Relaxed structures from a DFT study of the reaction SiH3CH3(g) → SiH2CH3* + H* (dissociative adsorption) at the two atoms of the upper terrace's last dimer (bare Si and bare Si) on clean Si(001)-2×1 with rebonded SB steps

They can include metastable forms and reference structures, such as a clean host or a free molecule. Learned potentials proposed many of the starting structures, and made any amorphous part.

A slab (CH70Si205), relaxed in r2SCAN+rVV10 with the first 128 atoms held:
276
Lattice="15.3748 0 0 0 30.7495 0 0 0 25" pbc="T T F"
H 1.922 0.789 6
H 5.766 0.789 6
H 9.609 0.789 6
H 13.453 0.789 6
H 1.922 3.055 6
H 5.766 3.055 6
H 9.609 3.055 6
H 13.453 3.055 6
H 1.922 4.633 6
H 5.766 4.633 6
H 9.609 4.633 6
H 13.453 4.633 6
H 1.922 6.899 6
H 5.766 6.899 6
H 9.609 6.899 6
H 13.453 6.899 6
H 1.922 8.476 6
H 5.766 8.476 6
H 9.609 8.476 6
H 13.453 8.476 6
H 1.922 10.742 6
H 5.766 10.742 6
H 9.609 10.742 6
H 13.453 10.742 6
H 1.922 12.32 6
H 5.766 12.32 6
H 9.609 12.32 6
H 13.453 12.32 6
H 1.922 14.586 6
H 5.766 14.586 6
H 9.609 14.586 6
H 13.453 14.586 6
H 1.922 16.164 6
H 5.766 16.164 6
H 9.609 16.164 6
H 13.453 16.164 6
H 1.922 18.43 6
H 5.766 18.43 6
H 9.609 18.43 6
H 13.453 18.43 6
H 1.922 20.007 6
H 5.766 20.007 6
H 9.609 20.007 6
H 13.453 20.007 6
H 1.922 22.273 6
H 5.766 22.273 6
H 9.609 22.273 6
H 13.453 22.273 6
H 1.922 23.851 6
H 5.766 23.851 6
H 9.609 23.851 6
H 13.453 23.851 6
H 1.922 26.117 6
H 5.766 26.117 6
H 9.609 26.117 6
H 13.453 26.117 6
H 1.922 27.695 6
H 5.766 27.695 6
H 9.609 27.695 6
H 13.453 27.695 6
H 1.922 29.961 6
H 5.766 29.961 6
H 9.609 29.961 6
H 13.453 29.961 6
Si 1.922 1.922 6.968
Si 5.766 1.922 6.968
Si 9.609 1.922 6.968
Si 13.453 1.922 6.968
Si 1.922 5.766 6.968
Si 5.766 5.766 6.968
Si 9.609 5.766 6.968
Si 13.453 5.766 6.968
Si 1.922 9.609 6.968
Si 5.766 9.609 6.968
Si 9.609 9.609 6.968
Si 13.453 9.609 6.968
Si 1.922 13.453 6.968
Si 5.766 13.453 6.968
Si 9.609 13.453 6.968
Si 13.453 13.453 6.968
Si 1.922 17.297 6.968
Si 5.766 17.297 6.968
Si 9.609 17.297 6.968
Si 13.453 17.297 6.968
Si 1.922 21.14 6.968
Si 5.766 21.14 6.968
Si 9.609 21.14 6.968
Si 13.453 21.14 6.968
Si 1.922 24.984 6.968
Si 5.766 24.984 6.968
Si 9.609 24.984 6.968
Si 13.453 24.984 6.968
Si 1.922 28.828 6.968
Si 5.766 28.828 6.968
Si 9.609 28.828 6.968
Si 13.453 28.828 6.968
Si 0 1.922 8.327
Si 3.844 1.922 8.327
Si 7.687 1.922 8.327
Si 11.531 1.922 8.327
Si 0 5.766 8.327
Si 3.844 5.766 8.327
Si 7.687 5.766 8.327
Si 11.531 5.766 8.327
Si 0 9.609 8.327
Si 3.844 9.609 8.327
Si 7.687 9.609 8.327
Si 11.531 9.609 8.327
Si 0 13.453 8.327
Si 3.844 13.453 8.327
Si 7.687 13.453 8.327
Si 11.531 13.453 8.327
Si 0 17.297 8.327
Si 3.844 17.297 8.327
Si 7.687 17.297 8.327
Si 11.531 17.297 8.327
Si 0 21.14 8.327
Si 3.844 21.14 8.327
Si 7.687 21.14 8.327
Si 11.531 21.14 8.327
Si 0 24.984 8.327
Si 3.844 24.984 8.327
Si 7.687 24.984 8.327
Si 11.531 24.984 8.327
Si 0 28.828 8.327
Si 3.844 28.828 8.327
Si 7.687 28.828 8.327
Si 11.531 28.828 8.327
Si -0.002 3.834 9.615
Si 7.686 3.834 9.615
Si 3.842 3.854 9.615
Si 11.529 3.854 9.615
Si 0.008 11.531 9.621
Si 3.889 11.514 9.617
Si 7.696 11.528 9.615
Si 11.576 11.515 9.62
Si 0.012 26.907 9.618
Si 3.891 26.923 9.619
Si 7.7 26.908 9.618
Si 11.578 26.923 9.619
Si 3.852 15.376 9.671
Si 7.65 15.373 9.667
Si 11.541 15.378 9.671
Si 15.34 15.375 9.671
Si 3.876 19.218 9.717
Si 7.659 19.218 9.71
Si 11.563 19.217 9.716
Si 15.343 19.218 9.711
Si 3.85 23.061 9.673
Si 7.651 23.063 9.67
Si 11.536 23.059 9.676
Si 15.337 23.062 9.673
Si 3.841 7.71 9.783
Si 7.686 7.705 9.796
Si 11.527 7.71 9.783
Si 15.37 7.706 9.798
Si 3.84 30.736 9.793
Si 7.685 30.724 9.783
Si 11.527 30.736 9.792
Si 15.372 30.724 9.783
Si 1.92 3.845 10.939
Si 5.764 3.845 10.938
Si 9.608 3.845 10.939
Si 13.451 3.845 10.939
Si 1.954 11.494 10.886
Si 9.635 11.484 10.881
Si 1.954 26.945 10.887
Si 9.641 26.94 10.887
Si 5.801 11.57 10.968
Si 13.486 11.571 10.979
Si 1.907 15.359 10.962
Si 9.592 15.361 10.954
Si 1.917 19.217 11.012
Si 9.608 19.211 11.011
Si 1.904 23.079 10.964
Si 9.587 23.074 10.966
Si 5.804 26.867 10.972
Si 13.489 26.866 10.973
Si 5.746 15.408 11.073
Si 13.436 15.414 11.078
Si 5.746 23.028 11.077
Si 13.432 23.023 11.084
Si 1.922 7.737 11.229
Si 9.611 7.741 11.231
Si 5.759 7.752 11.229
Si 13.441 7.757 11.234
Si 5.773 19.216 11.185
Si 13.457 19.215 11.188
Si 1.911 30.703 11.227
Si 5.768 30.688 11.226
Si 9.598 30.702 11.227
Si 13.455 30.688 11.226
Si 1.929 13.391 12.204
Si 9.605 13.384 12.173
Si 1.927 25.049 12.203
Si 9.614 25.044 12.205
Si 1.905 17.265 12.313
Si 9.578 17.263 12.31
Si 1.901 21.17 12.314
Si 9.588 21.161 12.314
Si 5.747 13.452 12.353
Si 13.412 13.461 12.358
Si 5.736 24.984 12.359
Si 13.42 24.982 12.36
Si 1.811 2.011 12.457
Si 5.866 2.003 12.453
Si 9.498 2.01 12.456
Si 13.554 2.004 12.453
Si 2.027 5.678 12.458
Si 5.656 5.686 12.455
Si 9.715 5.68 12.458
Si 13.342 5.687 12.456
Si 2.006 9.797 12.537
Si 9.704 9.801 12.543
Si 1.998 28.645 12.538
Si 9.685 28.643 12.538
Si 5.663 9.816 12.556
Si 13.328 9.818 12.57
Si 5.784 17.249 12.553
Si 13.458 17.253 12.567
Si 5.774 21.183 12.554
Si 13.46 21.175 12.565
Si 5.663 28.628 12.554
Si 13.35 28.628 12.554
Si 3.84 2.901 13.192
Si 11.527 2.9 13.192
Si 7.684 4.786 13.186
Si 15.37 4.786 13.186
Si 7.69 10.726 13.329
Si 15.363 10.7 13.34
Si 7.682 27.733 13.35
Si 15.369 27.732 13.348
Si 3.814 12.93 13.608
Si 11.454 12.986 13.59
Si 0.035 13.16 13.564
Si 7.74 13.185 13.569
Si 0.037 25.275 13.571
Si 7.727 25.276 13.574
Si 3.802 25.503 13.614
Si 11.486 25.488 13.617
Si 7.792 17.027 13.836
Si 0.111 17.1 13.837
Si 3.754 17.12 13.794
Si 11.408 17.143 13.786
Si 0.106 21.327 13.839
Si 3.745 21.309 13.798
Si 11.423 21.273 13.799
Si 7.788 21.358 13.832
Si 7.68 2.558 13.904
Si 15.368 2.557 13.905
Si 3.843 5.13 13.907
Si 11.53 5.128 13.907
Si 3.816 10.445 13.991
Si 11.492 10.473 14.02
Si 3.814 27.995 13.983
Si 11.5 27.985 13.979
Si 2.893 14.938 14.401
Si 2.876 23.49 14.407
Si 10.573 23.468 14.418
Si 2.909 19.212 14.54
Si 10.582 14.975 14.595
Si 8.439 19.193 14.628
Si 10.671 19.205 14.695
Si 0.687 19.213 14.825
Si 0.67 15.019 15.023
Si 0.653 23.411 15.019
Si 8.348 23.42 15.031
Si 8.263 14.99 15.163
H 13.359 12.966 16.135
H 11.135 15.049 16.307
H 13.33 16.04 16.312
C 13.145 13.349 17.134
Si 12.494 15.079 17.062
H 12.428 12.682 17.615
H 14.076 13.332 17.705
H 12.091 15.627 18.379

A slab (CH70Si205), relaxed in r2SCAN+rVV10 with the first 128 atoms held:
276
Lattice="15.3748 0 0 0 30.7495 0 0 0 25" pbc="T T F"
H 1.922 0.789 6
H 5.766 0.789 6
H 9.609 0.789 6
H 13.453 0.789 6
H 1.922 3.055 6
H 5.766 3.055 6
H 9.609 3.055 6
H 13.453 3.055 6
H 1.922 4.633 6
H 5.766 4.633 6
H 9.609 4.633 6
H 13.453 4.633 6
H 1.922 6.899 6
H 5.766 6.899 6
H 9.609 6.899 6
H 13.453 6.899 6
H 1.922 8.476 6
H 5.766 8.476 6
H 9.609 8.476 6
H 13.453 8.476 6
H 1.922 10.742 6
H 5.766 10.742 6
H 9.609 10.742 6
H 13.453 10.742 6
H 1.922 12.32 6
H 5.766 12.32 6
H 9.609 12.32 6
H 13.453 12.32 6
H 1.922 14.586 6
H 5.766 14.586 6
H 9.609 14.586 6
H 13.453 14.586 6
H 1.922 16.164 6
H 5.766 16.164 6
H 9.609 16.164 6
H 13.453 16.164 6
H 1.922 18.43 6
H 5.766 18.43 6
H 9.609 18.43 6
H 13.453 18.43 6
H 1.922 20.007 6
H 5.766 20.007 6
H 9.609 20.007 6
H 13.453 20.007 6
H 1.922 22.273 6
H 5.766 22.273 6
H 9.609 22.273 6
H 13.453 22.273 6
H 1.922 23.851 6
H 5.766 23.851 6
H 9.609 23.851 6
H 13.453 23.851 6
H 1.922 26.117 6
H 5.766 26.117 6
H 9.609 26.117 6
H 13.453 26.117 6
H 1.922 27.695 6
H 5.766 27.695 6
H 9.609 27.695 6
H 13.453 27.695 6
H 1.922 29.961 6
H 5.766 29.961 6
H 9.609 29.961 6
H 13.453 29.961 6
Si 1.922 1.922 6.968
Si 5.766 1.922 6.968
Si 9.609 1.922 6.968
Si 13.453 1.922 6.968
Si 1.922 5.766 6.968
Si 5.766 5.766 6.968
Si 9.609 5.766 6.968
Si 13.453 5.766 6.968
Si 1.922 9.609 6.968
Si 5.766 9.609 6.968
Si 9.609 9.609 6.968
Si 13.453 9.609 6.968
Si 1.922 13.453 6.968
Si 5.766 13.453 6.968
Si 9.609 13.453 6.968
Si 13.453 13.453 6.968
Si 1.922 17.297 6.968
Si 5.766 17.297 6.968
Si 9.609 17.297 6.968
Si 13.453 17.297 6.968
Si 1.922 21.14 6.968
Si 5.766 21.14 6.968
Si 9.609 21.14 6.968
Si 13.453 21.14 6.968
Si 1.922 24.984 6.968
Si 5.766 24.984 6.968
Si 9.609 24.984 6.968
Si 13.453 24.984 6.968
Si 1.922 28.828 6.968
Si 5.766 28.828 6.968
Si 9.609 28.828 6.968
Si 13.453 28.828 6.968
Si 0 1.922 8.327
Si 3.844 1.922 8.327
Si 7.687 1.922 8.327
Si 11.531 1.922 8.327
Si 0 5.766 8.327
Si 3.844 5.766 8.327
Si 7.687 5.766 8.327
Si 11.531 5.766 8.327
Si 0 9.609 8.327
Si 3.844 9.609 8.327
Si 7.687 9.609 8.327
Si 11.531 9.609 8.327
Si 0 13.453 8.327
Si 3.844 13.453 8.327
Si 7.687 13.453 8.327
Si 11.531 13.453 8.327
Si 0 17.297 8.327
Si 3.844 17.297 8.327
Si 7.687 17.297 8.327
Si 11.531 17.297 8.327
Si 0 21.14 8.327
Si 3.844 21.14 8.327
Si 7.687 21.14 8.327
Si 11.531 21.14 8.327
Si 0 24.984 8.327
Si 3.844 24.984 8.327
Si 7.687 24.984 8.327
Si 11.531 24.984 8.327
Si 0 28.828 8.327
Si 3.844 28.828 8.327
Si 7.687 28.828 8.327
Si 11.531 28.828 8.327
Si 7.687 3.834 9.616
Si 15.373 3.834 9.616
Si 3.842 3.854 9.615
Si 11.53 3.854 9.614
Si 0.008 11.53 9.62
Si 3.889 11.514 9.618
Si 7.691 11.527 9.614
Si 11.574 11.515 9.618
Si 0.011 26.907 9.618
Si 3.89 26.922 9.619
Si 7.7 26.907 9.618
Si 11.577 26.922 9.619
Si 3.851 15.376 9.672
Si 7.648 15.374 9.667
Si 11.539 15.378 9.671
Si 15.338 15.376 9.671
Si 3.878 19.218 9.718
Si 7.662 19.217 9.713
Si 11.566 19.217 9.715
Si 15.344 19.218 9.71
Si 3.85 23.061 9.673
Si 7.649 23.064 9.669
Si 11.536 23.059 9.675
Si 15.336 23.061 9.673
Si 3.841 7.711 9.783
Si 7.686 7.706 9.795
Si 11.528 7.71 9.781
Si 15.37 7.706 9.797
Si 3.84 30.736 9.794
Si 7.685 30.724 9.785
Si 11.528 30.736 9.794
Si 15.372 30.724 9.784
Si 1.921 3.846 10.939
Si 5.764 3.845 10.939
Si 9.61 3.847 10.94
Si 13.45 3.847 10.94
Si 1.953 11.494 10.886
Si 9.631 11.481 10.876
Si 1.953 26.945 10.886
Si 9.641 26.934 10.888
Si 5.8 11.574 10.972
Si 13.485 11.57 10.976
Si 1.904 15.359 10.961
Si 9.59 15.361 10.954
Si 1.919 19.219 11.01
Si 9.613 19.205 11.013
Si 1.904 23.079 10.964
Si 9.586 23.07 10.962
Si 5.803 26.864 10.971
Si 13.489 26.863 10.972
Si 5.745 15.408 11.075
Si 13.434 15.415 11.079
Si 5.745 23.026 11.077
Si 13.431 23.02 11.084
Si 1.922 7.739 11.227
Si 9.611 7.744 11.228
Si 5.758 7.756 11.229
Si 13.441 7.76 11.231
Si 5.775 19.213 11.187
Si 13.46 19.215 11.186
Si 1.911 30.703 11.229
Si 5.768 30.687 11.228
Si 9.599 30.702 11.23
Si 13.454 30.689 11.229
Si 1.926 13.39 12.203
Si 9.602 13.379 12.165
Si 1.927 25.049 12.203
Si 9.617 25.039 12.207
Si 1.903 17.267 12.31
Si 9.583 17.257 12.319
Si 1.902 21.17 12.314
Si 9.591 21.16 12.309
Si 5.747 13.456 12.36
Si 13.411 13.459 12.352
Si 5.736 24.981 12.36
Si 13.422 24.979 12.359
Si 1.813 2.012 12.458
Si 5.866 2.004 12.455
Si 9.503 2.013 12.459
Si 13.551 2.006 12.456
Si 2.029 5.682 12.456
Si 5.655 5.689 12.454
Si 9.717 5.685 12.455
Si 13.341 5.692 12.453
Si 2.005 9.798 12.538
Si 9.704 9.801 12.539
Si 1.999 28.643 12.538
Si 9.687 28.639 12.543
Si 5.663 9.818 12.559
Si 13.327 9.819 12.568
Si 5.785 17.246 12.559
Si 13.458 17.255 12.567
Si 5.775 21.181 12.555
Si 13.459 21.172 12.566
Si 5.663 28.623 12.553
Si 13.348 28.623 12.553
Si 3.842 2.905 13.192
Si 11.529 2.912 13.195
Si 7.685 4.796 13.186
Si 15.37 4.796 13.185
Si 7.692 10.729 13.327
Si 15.362 10.701 13.339
Si 15.368 27.73 13.348
Si 7.682 27.727 13.351
Si 3.809 12.937 13.612
Si 11.451 12.986 13.576
Si 0.031 13.161 13.563
Si 7.745 13.189 13.574
Si 0.038 25.274 13.571
Si 7.729 25.27 13.574
Si 3.802 25.502 13.614
Si 11.487 25.472 13.619
Si 7.792 17.016 13.843
Si 0.107 17.103 13.834
Si 3.748 17.119 13.793
Si 11.414 17.166 13.798
Si 11.42 21.241 13.799
Si 0.106 21.329 13.838
Si 3.745 21.309 13.798
Si 7.791 21.359 13.828
Si 7.683 2.569 13.899
Si 15.369 2.569 13.898
Si 3.843 5.134 13.906
Si 11.531 5.143 13.91
Si 3.814 10.45 13.99
Si 11.49 10.464 14.024
Si 3.814 27.993 13.984
Si 11.502 27.977 13.983
Si 2.875 14.941 14.407
Si 10.586 23.445 14.425
Si 2.874 23.489 14.407
Si 2.91 19.212 14.539
Si 10.607 14.98 14.603
Si 8.488 19.187 14.58
Si 0.69 19.215 14.817
Si 10.714 19.202 14.808
Si 0.649 15.021 15.025
Si 0.652 23.411 15.02
Si 8.358 23.414 15.03
Si 8.283 14.989 15.173
H 11.377 15.116 16.205
H 13.2 12.631 16.256
H 10.337 13.116 17.132
C 13.137 13.221 17.173
H 13.948 13.951 17.176
Si 11.481 14.029 17.322
H 13.28 12.542 18.018
H 11.312 14.866 18.533

A slab (CH70Si205), relaxed in r2SCAN+rVV10 with the first 128 atoms held:
276
Lattice="15.3748 0 0 0 30.7495 0 0 0 25" pbc="T T F"
H 1.922 0.789 6
H 5.766 0.789 6
H 9.609 0.789 6
H 13.453 0.789 6
H 1.922 3.055 6
H 5.766 3.055 6
H 9.609 3.055 6
H 13.453 3.055 6
H 1.922 4.633 6
H 5.766 4.633 6
H 9.609 4.633 6
H 13.453 4.633 6
H 1.922 6.899 6
H 5.766 6.899 6
H 9.609 6.899 6
H 13.453 6.899 6
H 1.922 8.476 6
H 5.766 8.476 6
H 9.609 8.476 6
H 13.453 8.476 6
H 1.922 10.742 6
H 5.766 10.742 6
H 9.609 10.742 6
H 13.453 10.742 6
H 1.922 12.32 6
H 5.766 12.32 6
H 9.609 12.32 6
H 13.453 12.32 6
H 1.922 14.586 6
H 5.766 14.586 6
H 9.609 14.586 6
H 13.453 14.586 6
H 1.922 16.164 6
H 5.766 16.164 6
H 9.609 16.164 6
H 13.453 16.164 6
H 1.922 18.43 6
H 5.766 18.43 6
H 9.609 18.43 6
H 13.453 18.43 6
H 1.922 20.007 6
H 5.766 20.007 6
H 9.609 20.007 6
H 13.453 20.007 6
H 1.922 22.273 6
H 5.766 22.273 6
H 9.609 22.273 6
H 13.453 22.273 6
H 1.922 23.851 6
H 5.766 23.851 6
H 9.609 23.851 6
H 13.453 23.851 6
H 1.922 26.117 6
H 5.766 26.117 6
H 9.609 26.117 6
H 13.453 26.117 6
H 1.922 27.695 6
H 5.766 27.695 6
H 9.609 27.695 6
H 13.453 27.695 6
H 1.922 29.961 6
H 5.766 29.961 6
H 9.609 29.961 6
H 13.453 29.961 6
Si 1.922 1.922 6.968
Si 5.766 1.922 6.968
Si 9.609 1.922 6.968
Si 13.453 1.922 6.968
Si 1.922 5.766 6.968
Si 5.766 5.766 6.968
Si 9.609 5.766 6.968
Si 13.453 5.766 6.968
Si 1.922 9.609 6.968
Si 5.766 9.609 6.968
Si 9.609 9.609 6.968
Si 13.453 9.609 6.968
Si 1.922 13.453 6.968
Si 5.766 13.453 6.968
Si 9.609 13.453 6.968
Si 13.453 13.453 6.968
Si 1.922 17.297 6.968
Si 5.766 17.297 6.968
Si 9.609 17.297 6.968
Si 13.453 17.297 6.968
Si 1.922 21.14 6.968
Si 5.766 21.14 6.968
Si 9.609 21.14 6.968
Si 13.453 21.14 6.968
Si 1.922 24.984 6.968
Si 5.766 24.984 6.968
Si 9.609 24.984 6.968
Si 13.453 24.984 6.968
Si 1.922 28.828 6.968
Si 5.766 28.828 6.968
Si 9.609 28.828 6.968
Si 13.453 28.828 6.968
Si 0 1.922 8.327
Si 3.844 1.922 8.327
Si 7.687 1.922 8.327
Si 11.531 1.922 8.327
Si 0 5.766 8.327
Si 3.844 5.766 8.327
Si 7.687 5.766 8.327
Si 11.531 5.766 8.327
Si 0 9.609 8.327
Si 3.844 9.609 8.327
Si 7.687 9.609 8.327
Si 11.531 9.609 8.327
Si 0 13.453 8.327
Si 3.844 13.453 8.327
Si 7.687 13.453 8.327
Si 11.531 13.453 8.327
Si 0 17.297 8.327
Si 3.844 17.297 8.327
Si 7.687 17.297 8.327
Si 11.531 17.297 8.327
Si 0 21.14 8.327
Si 3.844 21.14 8.327
Si 7.687 21.14 8.327
Si 11.531 21.14 8.327
Si 0 24.984 8.327
Si 3.844 24.984 8.327
Si 7.687 24.984 8.327
Si 11.531 24.984 8.327
Si 0 28.828 8.327
Si 3.844 28.828 8.327
Si 7.687 28.828 8.327
Si 11.531 28.828 8.327
Si -0.001 3.834 9.616
Si 7.688 3.834 9.616
Si 3.842 3.854 9.615
Si 11.531 3.854 9.614
Si 3.874 11.515 9.615
Si 7.67 11.524 9.607
Si 11.554 11.516 9.634
Si 15.366 11.53 9.62
Si 0.013 26.908 9.617
Si 3.891 26.923 9.618
Si 7.701 26.907 9.618
Si 11.578 26.923 9.619
Si 3.859 15.376 9.674
Si 7.67 15.375 9.677
Si 11.558 15.38 9.666
Si 15.349 15.376 9.668
Si 3.87 19.22 9.714
Si 7.657 19.218 9.711
Si 11.561 19.218 9.718
Si 15.338 19.215 9.715
Si 3.852 23.06 9.675
Si 7.651 23.063 9.671
Si 11.538 23.06 9.674
Si 15.34 23.063 9.67
Si 3.837 7.708 9.778
Si 7.69 7.705 9.795
Si 11.538 7.706 9.776
Si 15.371 7.707 9.799
Si 3.84 30.737 9.793
Si 7.686 30.724 9.784
Si 11.528 30.737 9.793
Si 15.372 30.724 9.784
Si 1.921 3.844 10.939
Si 5.764 3.842 10.938
Si 9.611 3.841 10.938
Si 13.451 3.846 10.939
Si 1.939 11.49 10.88
Si 9.589 11.471 10.884
Si 1.955 26.946 10.886
Si 9.642 26.944 10.887
Si 5.784 11.569 10.965
Si 13.473 11.571 10.986
Si 1.912 15.358 10.963
Si 9.622 15.364 10.962
Si 1.914 19.218 11.012
Si 9.605 19.213 11.015
Si 1.905 23.08 10.963
Si 9.59 23.077 10.964
Si 5.803 26.866 10.971
Si 13.491 26.867 10.97
Si 5.76 15.406 11.077
Si 13.45 15.415 11.076
Si 5.748 23.028 11.082
Si 13.435 23.024 11.077
Si 1.924 7.738 11.23
Si 5.756 7.74 11.217
Si 9.626 7.723 11.218
Si 13.443 7.758 11.237
Si 5.765 19.226 11.178
Si 13.451 19.207 11.198
Si 1.911 30.702 11.228
Si 5.768 30.687 11.227
Si 9.601 30.701 11.229
Si 13.455 30.688 11.227
Si 1.921 13.386 12.198
Si 9.637 13.381 12.166
Si 9.617 25.047 12.203
Si 1.925 25.05 12.203
Si 1.901 17.267 12.317
Si 9.628 17.268 12.326
Si 1.901 21.17 12.312
Si 9.592 21.166 12.313
Si 5.735 13.45 12.358
Si 13.4 13.464 12.353
Si 5.735 24.986 12.36
Si 13.424 24.983 12.354
Si 1.812 2.01 12.458
Si 5.865 2.002 12.454
Si 9.506 2.01 12.458
Si 13.553 2.005 12.455
Si 2.029 5.68 12.457
Si 5.656 5.683 12.453
Si 9.724 5.674 12.456
Si 13.343 5.688 12.455
Si 2.011 9.8 12.534
Si 5.653 9.798 12.536
Si 9.748 9.768 12.527
Si 5.761 17.262 12.543
Si 1.999 28.644 12.537
Si 9.692 28.644 12.538
Si 13.347 9.819 12.58
Si 13.442 17.241 12.582
Si 5.776 21.183 12.563
Si 13.464 21.179 12.555
Si 5.661 28.626 12.552
Si 13.348 28.626 12.554
Si 3.841 2.902 13.192
Si 11.531 2.909 13.196
Si 7.687 4.794 13.184
Si 15.372 4.79 13.187
Si 7.719 10.617 13.28
Si 7.684 27.734 13.341
Si 15.368 27.732 13.346
Si 15.373 10.705 13.35
Si 7.738 13.071 13.534
Si 3.799 12.931 13.608
Si 11.446 13.09 13.608
Si 0.025 13.164 13.558
Si 0.036 25.278 13.571
Si 7.728 25.283 13.57
Si 3.801 25.506 13.614
Si 11.492 25.49 13.614
Si 0.101 17.093 13.837
Si 3.742 17.129 13.804
Si 7.791 17.2 13.791
Si 0.105 21.341 13.835
Si 3.741 21.315 13.798
Si 11.433 21.275 13.791
Si 7.796 21.358 13.839
Si 7.683 2.567 13.893
Si 15.369 2.562 13.903
Si 3.844 5.131 13.907
Si 11.535 5.139 13.915
Si 11.424 17.006 13.855
Si 3.821 10.442 13.99
Si 11.512 10.553 13.974
Si 3.813 27.996 13.985
Si 11.503 27.989 13.989
Si 2.876 14.945 14.408
Si 2.867 23.496 14.406
Si 10.58 23.467 14.408
Si 8.632 15.032 14.616
Si 2.913 19.223 14.553
Si 10.682 19.153 14.581
Si 0.69 19.217 14.788
Si 8.451 19.255 14.763
Si 0.654 15.016 15.016
Si 0.644 23.419 15.03
Si 8.354 23.425 15.019
Si 10.936 14.967 15.11
H 7.777 15.115 16.194
H 7.924 12.225 17.062
H 9.613 12.768 17.11
C 8.639 12.854 17.594
Si 8.06 14.609 17.64
H 6.713 14.75 18.246
H 9.016 15.585 18.197
H 8.727 12.478 18.616
